Relaxed structures: InAs/In0.125Al0.875Sb on InAs(110)

Each layer is strained to the substrate's lattice, and an alloy is one quasirandom cell.

A superlattice of the two layers (Al28As32In36Sb32), relaxed in r2SCAN:
128
Lattice="8.6069 0 0 0 12.172 0 0 0 35.0141" pbc="T T T"
As 6.453 4.468 1.005
As 2.15 10.542 1.006
As 6.456 10.516 1.028
As 2.152 4.542 1.13
In 4.319 6.025 1.085
In 8.59 6.024 1.078
In 4.314 12.055 1.075
In 8.595 12.053 1.096
As 0.001 1.415 3.231
As 4.303 1.411 3.22
In 2.153 2.938 3.218
In 6.454 2.936 3.17
As 4.309 7.513 3.249
As 8.6 7.511 3.246
In 2.151 9.022 3.179
In 6.455 9.027 3.212
As 6.454 4.452 5.339
As 2.151 10.545 5.344
As 2.152 4.456 5.376
In 4.303 5.978 5.39
In 8.606 5.978 5.39
As 6.455 10.556 5.362
In 0.002 12.073 5.386
In 4.301 12.075 5.386
As 0.001 1.425 7.533
As 4.302 1.419 7.544
In 2.153 2.945 7.532
In 6.453 2.945 7.509
As 4.304 7.503 7.539
As 8.605 7.502 7.543
In 2.152 9.027 7.507
In 6.454 9.029 7.516
As 2.153 4.467 9.683
As 6.454 4.461 9.671
In 4.305 5.99 9.7
In 8.605 5.989 9.707
As 2.151 10.547 9.668
As 6.456 10.549 9.672
In -0.001 12.071 9.68
In 4.303 12.071 9.704
As 0 1.411 11.837
In 2.152 2.935 11.824
In 6.455 2.936 11.823
In 2.149 9.033 11.827
In 6.457 9.033 11.828
As 4.303 1.408 11.874
As 4.304 7.517 11.853
As 8.606 7.506 11.869
As 2.158 4.477 13.957
As 6.449 4.472 13.966
In 4.304 5.989 14.003
In 8.606 5.984 14.033
As 2.151 10.539 13.994
As 6.456 10.541 13.99
In 0 12.065 13.996
In 4.303 12.063 14.044
As 0.001 1.501 16.079
In 2.168 2.981 16.112
In 6.439 2.981 16.132
In 2.163 9.014 16.143
In 6.445 9.015 16.135
As 4.302 1.427 16.206
As -0.001 7.499 16.21
As 4.305 7.474 16.19
In 0.004 0.13 18.301
Al 4.3 0.134 18.292
Al 0 6.2 18.292
Al 4.303 6.192 18.283
Sb 2.15 4.656 18.366
Sb 6.457 4.657 18.397
Sb 2.24 10.677 18.4
Sb 6.369 10.69 18.379
Sb 4.305 1.603 20.539
Sb 4.31 7.677 20.519
Sb 8.602 7.702 20.514
Sb 0 1.679 20.628
Al 2.171 3.177 20.569
Al 6.437 3.179 20.61
Al 2.166 9.221 20.61
Al 6.443 9.224 20.573
Al 4.318 0.088 22.745
Al 8.593 0.081 22.748
Sb 2.16 4.751 22.689
Al 4.322 6.234 22.745
Al 8.587 6.231 22.743
Sb 6.443 4.674 22.808
Sb 2.154 10.73 22.807
Sb 6.453 10.699 22.78
Sb 8.525 1.602 24.905
Sb 4.387 1.526 24.983
In 2.173 3.188 24.989
Al 6.437 3.177 25.009
Sb 0.002 7.689 24.986
Sb 4.302 7.67 24.984
Al 2.162 9.224 25.012
Al 6.445 9.218 25.003
Al 4.316 0.095 27.22
In 8.597 0.11 27.246
Sb 6.456 4.644 27.242
Al 4.32 6.213 27.224
Al 8.59 6.217 27.215
Sb 6.375 10.64 27.247
Sb 2.233 10.66 27.247
Sb 2.151 4.717 27.318
Sb 4.307 1.608 29.42
Sb 4.315 7.679 29.447
Sb 8.597 7.709 29.42
Sb 0 1.688 29.543
Al 2.173 3.181 29.481
Al 6.437 3.186 29.485
Al 2.166 9.22 29.483
Al 6.443 9.223 29.48
Al 4.316 0.091 31.613
Sb 2.158 4.734 31.627
Al 8.587 6.223 31.623
Al 8.594 0.089 31.655
Sb 6.449 4.658 31.713
Al 4.323 6.225 31.659
Sb 2.153 10.733 31.689
Sb 6.454 10.708 31.684
Sb 4.391 1.539 33.828
Sb 0.001 7.707 33.831
Sb 8.518 1.539 33.861
In 2.15 3.156 33.931
Al 6.454 3.165 33.94
Sb 4.302 7.719 33.851
Al 6.458 9.247 33.941
Al 2.149 9.254 33.932
